Relaxed structures: amorphous SiO2/HfO2 with an oxide layer of 75% Te and 25% Al

Each slab has the added oxide between SiO2 below and HfO2 above. Learned potentials melted, quenched and relaxed it. DFT then relaxed only its middle, for up to 12 steps.

A slab (Al2Hf24O111Si24Te6), relaxed in r2SCAN:
167
Lattice="10.5 0 0 0 10.5 0 0 0 30" pbc="T T F"
O 0.84 8.941 5.35
O 9.098 7.178 5.593
O 3.725 9.862 5.613
O 5.346 7.885 5.669
O 6.382 10.398 5.804
O 1.665 0.791 5.917
O 8.989 4.465 5.855
O 8.192 1.866 6.01
O 4.191 5.452 6.046
O 2.261 3.598 6.081
O 6.791 5.821 6.07
Si 9.937 8.491 6.129
Si 2.143 9.735 6.054
Si 5.168 9.394 6.237
O 8.937 9.77 6.219
Si 8.383 5.905 6.339
Si 7.77 0.373 6.518
Si 5.375 6.476 6.468
Si 1.586 2.216 6.679
Si 9.028 3.075 6.707
O 0.037 2.566 6.885
Si 2.922 4.879 6.873
O 1.899 6.135 7.112
O 2.336 8.826 7.415
O 10.449 7.977 7.584
Si 1.474 7.513 7.892
O 5.347 9.317 7.866
O 8.534 5.994 7.964
O 7.542 0.557 8.113
O 2.355 1.893 8.066
O 5.153 6.781 8.065
O 8.458 3.424 8.205
O 3.437 4.273 8.304
Si 5.214 8.133 8.98
Si 2.932 2.97 9.119
Si 8.52 4.809 9.075
O 2.458 7.266 9.315
O 3.588 8.226 9.644
Si 7.603 0.776 9.701
O 6.935 4.717 9.674
O 4.577 2.817 9.763
O 7.227 2.284 10.104
O 6.283 8.063 10.098
O 9.063 0.248 10.231
Si 6.056 3.4 10.235
O 9.546 5.123 10.288
O 1.918 2.883 10.361
O 6.479 0.024 10.612
O 8.315 7.265 11.268
Si 6.777 7.638 11.557
Si 9.185 5.961 11.66
Si 9.606 0.204 11.78
Si 1.636 2.206 11.841
O 5.939 3.745 11.84
O 0.237 1.351 11.88
O 2.894 1.156 12.123
O 5.965 6.372 12.106
Si 6.67 10.443 12.221
O 10.247 9.312 12.342
O 10.448 6.598 12.432
O 8.184 0.5 12.614
O 8.21 5.022 12.582
O 6.608 8.87 12.567
Si 6.568 4.981 12.656
O 1.59 3.341 12.93
O 5.469 0.722 12.987
Si 3.984 1.317 13.302
Si 10.477 7.998 13.3
O 4.111 2.85 13.767
O 2.524 5.645 13.835
O 1.373 8.007 14.135
Al 2.715 3.955 14.165
O 6.125 4.953 14.223
O 3.985 7.879 14.376
O 9.248 8.059 14.373
Si 2.563 6.996 14.641
O 3.393 0.545 14.684
O 6.204 9.194 15.218
O 1.826 2.893 15.47
Te 5.818 3.601 15.517
O 3.964 4.43 15.662
Te 7.766 0.101 15.847
Te 9.624 3.27 15.753
O 7.883 3.885 15.832
Te 4.556 8.837 15.907
Te 8.995 6.969 15.98
Te 2.906 1.632 16.275
O 2.732 6.765 16.263
O 9.243 1.523 16.469
O 8.6 9.269 16.78
O 1.549 0.538 16.923
Al 4.131 5.778 16.869
O 5.214 7.316 16.999
O 6.419 0.605 17.146
O 5.788 4.606 17.137
O 10.269 3.906 17.415
O 10.236 7.409 17.414
O 4.146 5.643 18.674
O 2.055 2.393 18.834
O 4.657 9.448 18.821
Hf 0.925 0.528 18.898
O 4.698 2.278 18.866
O 2.02 9.219 18.881
O 7.167 2.5 18.974
O 6.887 5.896 19.048
Hf 5.727 7.639 19.035
O 7.098 9.165 19.017
Hf 5.979 0.592 19.089
Hf 0.631 3.863 19.141
Hf 5.753 4.06 19.143
O 1.446 5.774 19.099
Hf 0.635 7.714 19.055
O 10.054 9.669 19.468
O 10.116 1.946 19.604
O 9.496 4.321 20.248
O 9.516 7.333 20.25
Hf 3.039 5.795 20.421
Hf 3.323 9.332 20.431
Hf 3.347 2.299 20.455
Hf 8.417 2.49 20.453
Hf 8.214 5.851 20.515
O 4.352 7.497 20.498
Hf 8.415 9.155 20.452
O 4.505 0.572 20.724
O 4.36 4.111 20.659
O 1.913 0.564 20.781
O 7.438 0.578 20.787
O 1.839 3.989 20.938
O 1.852 7.594 20.934
O 7.046 4.089 20.959
O 7.058 7.583 20.989
O 3.025 2.314 22.591
O 8.273 2.325 22.582
O 3.026 5.82 22.589
O 8.276 5.811 22.582
O 3.023 9.317 22.59
O 8.271 9.313 22.582
O 0.499 2.319 22.777
O 5.747 2.319 22.777
O 0.502 5.819 22.782
O 5.75 5.817 22.775
O 0.496 9.319 22.776
O 5.745 9.319 22.778
Hf 1.616 0.568 23.073
Hf 6.862 0.568 23.065
Hf 1.619 4.068 23.073
Hf 6.87 4.068 23.068
Hf 1.618 7.569 23.075
Hf 6.865 7.568 23.065
Hf 4.284 2.316 24.173
Hf 9.531 2.318 24.166
Hf 4.287 5.816 24.171
Hf 9.531 5.816 24.169
Hf 4.281 9.316 24.173
Hf 9.529 9.316 24.166
O 2.99 0.567 24.544
O 8.239 0.569 24.531
O 2.995 4.069 24.543
O 8.242 4.07 24.544
O 2.993 7.569 24.546
O 8.241 7.565 24.534
O 0.179 0.568 24.595
O 5.433 0.568 24.597
O 0.184 4.066 24.597
O 5.437 4.067 24.595
O 0.181 7.569 24.598
O 5.435 7.566 24.594

A slab (Al2Hf24O111Si24Te6), relaxed in r2SCAN:
167
Lattice="10.5 0 0 0 10.5 0 0 0 30" pbc="T T F"
O 9.739 0.756 5.297
O 1.187 9.284 5.427
O 9.006 8.667 5.625
O 8.738 3.546 5.724
O 8.251 6.157 5.709
Si 10.173 9.781 5.883
O 3.973 8.956 6.026
O 6.047 0.08 6.142
O 2.245 6.961 6.084
Si 9.345 2.083 6.208
O 5.645 2.652 6.234
O 3.972 4.904 6.233
O 6.487 8.022 6.295
Si 2.411 8.58 6.299
Si 8.047 7.609 6.422
Si 8.325 4.835 6.646
Si 5.438 9.182 6.702
O 3.032 2.526 6.752
Si 6.451 1.424 6.946
O 0.265 2.458 6.874
Si 4.377 3.445 6.865
Si 2.793 5.747 7.012
O 8.058 1.578 7.068
Si 1.647 2.975 7.506
O 1.712 4.614 7.484
O 6.914 4.845 7.493
O 10.213 9.863 7.504
O 9.506 5.06 7.758
O 2.159 9.079 7.835
O 8.411 7.379 8.031
O 3.34 6.514 8.325
O 5.422 9.258 8.345
O 4.755 3.789 8.426
O 0.404 7.352 8.428
Si 0.667 8.96 8.448
O 5.941 1.275 8.479
Si 9.608 6.411 8.657
O 1.731 2.239 8.936
Si 6.05 4.673 8.874
Si 5.398 0.026 9.303
O 3.929 0.439 9.808
O 5.258 5.861 9.752
Si 3.618 6.052 9.841
O 6.923 3.971 10.036
O 0.951 9.215 10.039
O 2.837 4.625 10.227
O 9.566 5.946 10.199
Si 1.96 3.205 10.308
O 6.387 10.259 10.534
O 0.464 3.676 10.729
O 3.041 7.358 10.684
Si 2.015 8.586 11.137
Si 3.483 0.754 11.331
Si 9.975 4.819 11.321
O 2.601 2.125 11.36
Si 7.132 3.645 11.64
O 7.21 2.018 11.732
O 2.75 9.888 11.803
Si 6.391 0.657 11.874
O 8.646 4.174 11.944
O 4.822 0.949 12.246
O 1.18 7.997 12.368
O 0.278 5.537 12.522
O 6.07 4.182 12.714
O 7.186 10.193 12.887
Si 0.491 6.914 13.318
O 9.544 7.602 13.718
Si 7.654 10.21 14.394
O 9.235 0.173 14.619
O 1.386 6.676 14.658
O 3.901 4.473 14.847
Te 5.684 4.9 14.75
O 7.543 8.71 14.99
O 6.711 0.734 15.178
O 6.155 3.227 15.611
Te 9.191 7.875 15.604
O 9.598 5.938 15.678
Te 10.059 1.337 15.933
Si 6.89 1.94 16.24
O 8.516 2.384 16.247
O 1.253 3.827 16.289
Te 2.812 8.979 16.258
O 4.49 8.187 16.392
Hf 1.084 5.881 16.469
Te 3.095 3.426 16.748
O 5.709 5.618 16.655
O 7.842 7.21 16.896
O 1.825 7.685 17.195
O 10.01 0.187 17.348
O 2.995 5.282 17.36
O 3.057 10.329 17.508
Te 8.371 5.277 17.575
Hf 5.832 7.336 17.645
O 6.402 1.409 17.651
O 10.119 5.98 18.079
O 3.214 3.026 18.629
O 7.317 6.195 18.932
O 5.712 9.012 18.936
O 1.145 1.555 19.234
O 8.448 1.534 19.309
O 8.862 4.244 19.273
Hf 6.712 0.41 19.407
O 4.845 6.678 19.359
O 8.374 9.442 19.358
O 1.215 9.484 19.429
Hf 2.782 0.378 19.51
O 1.271 4.547 19.53
Hf 3.255 5.171 19.498
Hf 10.024 0.318 19.643
O 4.736 0.894 19.701
O 5.127 4.247 19.706
Al 10.227 5.318 19.877
Al 6.254 5.542 20.236
O 2.571 6.809 20.461
O 10.035 6.977 20.572
Hf 5.023 8.34 20.749
Hf 1.287 2.922 20.846
Hf 4.723 2.616 20.889
Hf 8.391 2.936 20.856
Hf 1.277 8.173 20.896
Hf 8.336 8.179 20.888
O 6.626 1.847 20.965
O 2.883 1.66 21.148
O 3.195 9.394 21.127
O 10.097 1.737 21.183
O 6.591 7.053 21.171
O 3.132 4.168 21.323
O 6.6 9.587 21.298
O 10.112 4.311 21.392
O 6.951 4.414 21.387
O 10.013 9.485 21.354
O 1.363 3.115 22.98
O 4.888 3.116 22.983
O 8.376 3.114 22.986
O 1.378 8.366 22.979
O 4.897 8.368 22.976
O 8.387 8.365 22.981
O 1.379 0.394 23.172
O 4.883 0.395 23.169
O 8.382 0.395 23.178
O 1.38 5.641 23.178
O 4.886 5.643 23.179
O 8.382 5.644 23.184
Hf 3.13 4.535 23.463
Hf 6.633 4.53 23.472
Hf 10.127 4.529 23.469
Hf 3.132 9.785 23.456
Hf 6.634 9.78 23.46
Hf 10.129 9.78 23.462
Hf 1.375 1.867 24.563
Hf 4.88 1.866 24.564
Hf 8.378 1.867 24.571
Hf 1.384 7.119 24.564
Hf 4.888 7.121 24.564
Hf 8.386 7.121 24.571
O 3.122 3.165 24.93
O 6.627 3.163 24.949
O 10.121 3.164 24.947
O 3.139 8.419 24.927
O 6.638 8.417 24.939
O 10.134 8.416 24.941
O 3.128 0.726 24.981
O 6.625 0.72 24.987
O 10.13 0.721 24.989
O 3.134 5.979 24.987
O 6.633 5.975 24.995
O 10.137 5.973 24.993

A slab (Al2Hf24O111Si24Te6), relaxed in r2SCAN:
167
Lattice="10.5 0 0 0 10.5 0 0 0 29" pbc="T T F"
O 8.508 2.124 5.049
O 0.157 7.94 5.017
O 2.84 7.321 5.099
O 8 7.351 5.06
O 0.565 1.267 5.204
O 2.162 9.77 5.213
O 5.884 2.443 5.289
O 5.411 6.386 5.264
O 3.276 1.653 5.42
O 7.429 4.682 5.417
O 9.048 9.944 5.415
Si 1.643 8.293 5.596
Si 9.534 1 5.682
Si 7.337 3.072 5.723
Si 6.974 6.236 5.736
Si 9.2 8.319 5.666
Si 1.981 0.748 5.829
Si 3.934 6.487 5.958
Si 4.66 1.943 6.238
O 3.195 5.057 6.184
O 4.979 0.571 7.054
O 1.437 8.235 7.193
O 9.583 1.3 7.286
O 7.467 2.858 7.331
O 4.41 3.12 7.328
O 7.012 6.582 7.337
O 9.196 7.953 7.269
O 4.149 7.168 7.4
O 1.915 0.639 7.474
Si 3.121 4.091 7.471
O 1.792 3.168 7.603
O 7.395 0.229 7.901
Si 8.22 1.629 8.089
Si 5.835 0.018 8.307
Si 8.152 7.243 8.297
Si 1.639 9.193 8.439
Si 1.863 1.843 8.566
O 5.363 9.027 8.59
O 3.234 4.924 8.842
Si 4.278 7.867 8.827
O 2.968 8.838 9.185
O 8.872 6.14 9.272
O 7.585 8.377 9.271
O 0.41 9.555 9.336
O 3.173 1.629 9.452
O 5.76 0.921 9.636
O 0.615 1.816 9.565
O 8.455 2.143 9.568
O 4.478 6.781 9.964
Si 3.629 5.387 10.518
O 4.09 3.74 10.803
Si 3.489 2.268 10.934
O 2.08 5.763 10.943
Si 8.719 5.855 10.892
Si 7.638 8.61 10.871
Si 0.133 9.371 10.99
Si 8.326 2.748 11.056
O 8.068 4.361 11.098
O 9.054 9.318 11.14
Si 5.981 0.738 11.244
Si 0.618 1.755 11.207
O 7.7 7.056 11.419
O 0.994 8.114 11.398
O 6.505 9.672 11.38
O 0.665 0.213 11.682
O 4.502 1.273 11.727
O 7.085 1.888 11.695
O 2.036 2.36 11.684
O 9.787 2.493 11.736
O 10.109 5.957 11.708
Si 1.128 6.574 11.958
O 4.361 5.713 12.133
Te 4.803 4.368 13.397
O 1.725 6.684 13.464
O 8.511 0.615 13.82
O 2.973 3.935 13.801
O 9.722 8.762 13.927
O 5.769 0.187 13.963
Te 8.376 7.375 14.341
Te 6.917 1.44 14.553
Te 2.201 8.251 14.641
O 9.648 6.009 14.716
O 5.329 5.41 14.806
Te 2.593 2.314 14.94
Te 9.371 10.2 15.419
O 3.68 7.785 15.619
O 1.054 2.893 15.741
O 8.01 8.831 15.678
O 4.17 2.7 15.834
O 0.838 8.075 15.873
O 7.578 6.519 15.97
O 7.79 0.863 16.19
O 7.737 4.1 16.268
Al 6.277 5.29 16.316
Al 9.085 5.37 16.296
O 9.955 4.385 17.506
O 5.763 6.667 17.494
O 9.473 6.81 17.549
O 2.465 1.493 17.571
O 5.656 4.183 17.61
O 9.468 9.443 17.58
O 5.903 1.624 17.714
O 5.893 9.203 17.691
O 2.437 9.277 17.705
O 9.497 1.782 17.764
O 2.503 4.027 17.822
O 2.383 6.769 17.756
Hf 7.6 8.01 17.839
Hf 7.644 2.64 17.873
Hf 0.804 2.778 17.949
Hf 4.093 7.953 17.895
Hf 4.142 2.702 18.014
Hf 0.744 7.966 17.982
Hf 2.451 0.113 19.193
Hf 5.92 0.091 19.179
Hf 9.475 0.212 19.218
Hf 2.421 5.396 19.247
Hf 9.488 5.409 19.234
O 7.637 6.469 19.232
Hf 5.838 5.399 19.251
O 7.68 1.175 19.411
O 0.753 1.265 19.43
O 4.171 1.222 19.462
O 7.736 3.925 19.493
O 0.64 6.533 19.508
O 4.183 6.538 19.46
O 7.731 9.144 19.575
O 0.651 9.226 19.631
O 4.179 9.187 19.626
O 0.655 3.965 19.681
O 4.24 3.958 19.707
O 2.443 5.078 21.322
O 5.94 5.084 21.32
O 9.441 5.078 21.317
O 2.444 10.326 21.321
O 5.941 10.333 21.318
O 9.438 10.329 21.318
O 2.441 2.549 21.514
O 5.94 2.556 21.512
O 9.442 2.552 21.514
O 2.44 7.799 21.515
O 5.941 7.806 21.518
O 9.441 7.801 21.509
Hf 0.692 3.666 21.803
Hf 4.19 3.669 21.803
Hf 7.691 3.67 21.801
Hf 0.691 8.915 21.8
Hf 4.189 8.918 21.805
Hf 7.691 8.92 21.801
Hf 2.44 1.079 22.905
Hf 5.94 1.083 22.902
Hf 9.439 1.081 22.903
Hf 2.44 6.329 22.907
Hf 5.94 6.333 22.906
Hf 9.44 6.332 22.901
O 0.69 2.227 23.333
O 4.19 2.229 23.329
O 7.689 2.23 23.327
O 0.69 5.036 23.275
O 4.192 5.037 23.278
O 7.691 5.038 23.274
O 0.688 7.478 23.329
O 4.188 7.478 23.333
O 7.693 7.48 23.328
O 0.689 10.285 23.272
O 4.192 10.287 23.278
O 7.691 10.288 23.276

A slab (Al2Hf24O111Si24Te6), relaxed in r2SCAN:
167
Lattice="10.5 0 0 0 10.5 0 0 0 30" pbc="T T F"
O 2.934 7.616 5.214
O 2.021 5.082 5.367
O 2.283 10.496 5.582
O 10.009 3.853 5.733
O 4.697 5.555 5.772
Si 3.159 6.142 5.898
O 1.854 2.555 5.987
O 7.084 4.106 5.988
Si 2.674 8.983 6.096
Si 1.091 3.98 6.166
O 6.705 0.15 6.346
O 9.384 10.019 6.543
Si 2.622 1.268 6.566
O 4.266 1.364 6.553
Si 8.585 3.684 6.579
Si 6.032 5.204 6.662
O 4.204 9.258 6.673
O 8.49 2.088 6.923
O 6.965 6.523 6.915
O 1.292 8.655 6.927
Si 5.177 0.056 6.953
Si 8.154 0.487 7.074
O 9.471 7.399 7.146
Si 10.236 8.835 7.338
O 2.877 6.383 7.485
O 1.141 4.42 7.732
O 8.774 4.814 7.759
Si 8.352 6.4 7.778
O 2.164 1.002 8.125
O 5.543 4.683 8.136
Si 2.068 5.465 8.548
O 5.476 10.496 8.515
O 8.065 0.122 8.652
O 10.206 9.215 8.919
O 7.982 6.928 9.255
O 3.183 4.681 9.394
O 1.09 6.383 9.458
Si 4.795 4.719 9.586
Si 2.39 1.029 9.734
Si 9.152 10.131 9.731
Si 5.193 10.308 10.083
O 3.893 0.747 10.215
O 1.986 2.516 10.26
O 5.082 6.11 10.336
O 9.806 0.947 10.399
O 4.998 8.718 10.398
O 1.607 10.251 10.36
O 5.153 3.48 10.579
Si 8.264 7.462 10.749
O 8.567 9.06 10.806
Si 0.616 6.418 11.014
O 6.262 0.306 11.236
O 9.507 6.55 11.282
Si 5.338 7.385 11.27
Si 1.776 3.435 11.612
O 1.123 4.955 11.559
O 1.147 7.847 11.617
O 6.929 7.288 11.665
Si 1.41 9.454 11.755
Si 10.122 1.277 11.973
Si 4.765 3.12 12.147
O 0.699 2.455 12.352
O 3.22 3.68 12.352
O 8.697 1.748 12.501
O 2.81 9.577 12.51
O 0.245 10.333 12.548
O 4.584 1.577 12.626
O 4.338 7.354 12.576
Si 5.765 0.484 12.808
O 6.019 3.606 13.061
O 5.264 9.56 13.339
Si 3.885 8.732 13.359
O 8.754 4.57 13.559
Hf 7.767 2.815 13.856
O 6.731 0.965 14.041
Te 8.507 6.194 14.43
O 6.542 6.08 14.578
O 3.24 8.689 14.829
O 9.52 2.015 14.988
O 0.005 7.225 15.026
Te 9.718 0.314 15.625
Te 5.168 5.133 15.584
O 4.272 0.687 15.727
O 7.02 2.889 15.872
O 1.037 0.393 16.069
O 8.81 5.298 16.089
O 4.414 6.734 16.134
Hf 6.131 0.772 16.265
O 6.446 9.301 16.323
Hf 2.839 9.906 16.311
Te 0.484 6.8 16.771
Al 7.706 4.161 16.937
O 6.313 5.282 17.078
O 8.653 0.79 17.208
O 1.767 8.191 17.193
Te 2.464 2.878 17.321
O 3.995 3.995 17.43
Hf 5.626 7.864 17.363
O 9.616 7.798 17.573
O 4.072 9.124 17.829
O 2.951 1.169 17.917
O 5.755 0.886 18.205
O 8.301 3.696 18.485
O 7.005 7.772 18.786
O 0.079 2.126 18.927
Te 8.898 1.355 19.147
O 2.217 3.49 19.059
O 1.591 6.268 19.133
O 4.473 6.77 19.069
Hf 2.766 7.89 19.17
Hf 4.265 0.34 19.4
O 9.653 10.063 19.353
Hf 8.892 8.087 19.457
O 2.304 9.778 19.637
Hf 4.115 4.726 19.709
O 6.34 5.39 19.793
Al 7.974 4.74 19.863
O 9.109 6.149 19.948
O 4.994 3.058 20.05
O 5.189 9.175 20.263
O 0.197 8.112 20.601
Hf 1.002 2.922 20.702
Hf 6.07 7.167 20.676
Hf 0.705 6.15 20.919
Hf 0.685 10.086 20.909
O 2.429 4.589 21.035
O 2.031 1.224 21.105
O 9.871 1.248 21.249
O 2.964 7.582 21.158
O 7.65 8.531 21.157
O 4.623 0.922 21.292
O 7.717 3.779 21.317
O 10.259 4.39 21.303
O 4.824 5.098 21.846
Hf 5.842 3.085 21.868
Hf 5.88 9.948 22.055
O 6.898 1.349 22.187
O 7.355 6.321 22.35
O 5.38 7.819 22.618
O 1.853 9.627 22.617
O 1.488 2.983 22.742
O 9.864 9.602 22.74
O 1.707 6.243 22.757
Hf 3.064 0.991 22.879
Hf 8.67 0.848 23.031
O 4.113 2.809 23.031
Hf 8.703 4.671 22.996
O 9.75 6.461 22.994
Hf 3.007 4.604 23.056
Hf 3.295 8.028 23.065
O 9.359 2.767 23.235
O 4.291 9.952 23.303
Hf 8.366 7.971 23.402
O 7.363 9.764 23.399
O 6.794 4.184 23.776
Hf 5.921 6.048 23.855
O 3.925 6.194 24.117
Hf 0.671 9.701 24.329
Hf 0.495 2.816 24.436
O 1.883 1.033 24.542
Hf 0.61 6.354 24.455
O 9.879 0.851 24.723
O 1.964 8.079 24.695
O 1.876 4.458 24.765
O 9.9 4.642 24.776
O 7.196 7.174 24.807
O 9.937 8.111 24.88

A slab (Al2Hf24O111Si24Te6), relaxed in r2SCAN:
167
Lattice="10.5 0 0 0 10.5 0 0 0 30" pbc="T T F"
O 0.076 7.246 5.297
O 2.615 6.814 5.473
O 7.717 6.801 5.827
O 3.907 4.44 5.878
O 1.752 9.341 5.939
O 5.443 2.107 5.964
O 6.523 4.466 6.015
Si 1.427 7.761 6.049
O 3.986 0.092 6.124
O 5.176 6.732 6.116
Si 9.23 7.217 6.226
Si 3.738 6.014 6.306
O 6.92 10.473 6.309
Si 5.208 3.607 6.441
O 9.103 8.836 6.412
Si 5.449 0.635 6.643
Si 6.545 5.991 6.583
Si 2.524 10.424 6.871
O 1.488 1.186 7.097
Si 8.323 10.082 7.08
O 9.348 0.839 7.282
O 10.342 3.313 7.311
O 9.539 5.99 7.271
O 1.266 7.563 7.666
Si 0.108 1.765 7.791
O 3.376 6.123 7.891
O 5.057 3.62 8.057
Si 10.142 4.735 8.091
O 6.45 5.825 8.233
O 5.37 0.556 8.263
O 2.964 9.984 8.39
O 7.96 9.428 8.507
O 1.083 5.178 8.702
Si 2.001 6.512 8.662
Si 5.653 4.68 9.121
Si 4.172 0.146 9.268
O 0.289 1.841 9.378
O 9.353 4.493 9.544
O 3.593 1.476 9.986
Si 8.304 9.755 10.037
O 6.609 3.851 10.117
O 4.391 5.08 10.092
O 2.155 7.134 10.144
O 4.723 9.621 10.377
O 9.911 10.113 10.367
O 7.515 0.634 10.47
Si 0.057 1.067 10.774
O 7.783 8.549 10.913
Si 9.489 4.888 11.114
O 9.692 6.481 11.306
Si 3.04 1.599 11.499
O 1.48 1.126 11.562
Si 4.007 4.633 11.602
O 9.456 1.834 11.694
Si 6.76 3.861 11.727
Si 2.361 7.221 11.751
Si 7.954 1.237 11.919
O 3.272 3.185 11.873
O 8.133 4.632 11.985
Si 4.478 9.536 11.988
O 0.178 4.206 12.06
O 3.081 5.814 12.208
O 3.288 8.453 12.183
O 6.897 2.382 12.343
O 3.885 0.532 12.417
O 5.441 4.548 12.398
Al 7.468 8.926 12.56
O 1.032 7.497 12.653
Si 9.959 7.044 12.816
O 5.744 9.036 12.81
O 7.994 0.063 12.999
O 8.787 8.019 13.348
Si 0.186 4.389 13.695
O 9.983 5.844 13.949
O 1.706 4.617 14.293
O 10.05 3.217 14.592
O 0.338 9.431 14.661
Te 3.388 4.368 15.071
Te 2.273 8.891 15.287
Te 9.128 9.722 15.32
O 3.135 2.616 15.545
O 3.782 7.888 15.993
O 1.38 7.435 16.328
O 9.657 0.73 16.375
Hf 10.029 2.745 16.536
O 9.074 8.274 16.555
O 3.028 5.17 16.735
O 2.119 10.142 16.713
O 4.874 0.884 16.782
Te 6.622 1.666 17.042
O 9.681 4.763 17.027
Al 2.94 6.902 17.183
Hf 3.065 1.407 17.254
Hf 10.144 6.687 17.272
O 5.797 3.305 17.483
O 1.261 2.705 17.572
O 8.364 2.772 17.646
O 6.723 0.811 18.736
O 0.966 5.85 18.714
O 3 7.755 18.713
O 0.131 8.338 18.708
O 3.533 2.718 18.814
O 6.598 5.562 18.93
O 9.007 6.473 18.9
O 3.177 0.231 18.993
Hf 8.574 4.411 19.01
O 0.107 0.231 19.208
Hf 1.802 4.013 19.201
Hf 5.247 3.991 19.336
O 3.562 5.177 19.307
Te 9.097 9.485 19.339
Hf 1.828 9.305 19.382
O 10.199 3.315 19.703
O 7.237 3.263 19.985
Hf 10.458 6.651 20.53
Te 6.65 6.762 20.528
O 5.059 7.777 20.467
Hf 3.53 1.371 20.63
Hf 3.305 6.717 20.587
Hf 6.753 1.439 20.666
Hf 0.159 1.619 20.724
O 1.886 2.657 20.759
O 8.698 0.523 20.897
O 5.057 2.676 20.852
O 1.707 7.956 20.879
O 9.274 8.417 20.859
O 1.743 0.137 21.116
O 5.204 0.184 21.13
O 1.64 5.345 21.08
O 8.896 5.335 21.058
O 5.388 5.363 21.12
O 6.983 6.545 22.744
O 3.473 6.551 22.748
O 10.49 6.551 22.747
O 3.477 1.303 22.765
O 6.983 1.299 22.763
O 10.487 1.303 22.766
O 6.984 4.016 22.949
O 3.483 9.276 22.948
O 6.985 9.271 22.942
O 10.488 9.275 22.948
O 3.485 4.022 22.959
O 10.485 4.021 22.958
Hf 1.734 5.138 23.237
Hf 5.235 5.133 23.232
Hf 8.735 5.132 23.232
Hf 1.735 10.394 23.246
Hf 5.235 10.389 23.241
Hf 8.736 10.388 23.241
Hf 6.985 2.55 24.349
Hf 3.483 7.8 24.334
Hf 6.985 7.797 24.328
Hf 10.487 7.798 24.333
Hf 3.484 2.552 24.352
Hf 10.485 2.551 24.353
O 1.734 1.256 24.728
O 5.235 1.253 24.718
O 8.735 1.251 24.721
O 1.733 6.506 24.712
O 5.233 6.504 24.699
O 8.736 6.501 24.7
O 1.735 3.701 24.771
O 5.238 3.698 24.771
O 8.731 3.697 24.77
O 1.735 8.948 24.765
O 5.237 8.944 24.76
O 8.733 8.942 24.758
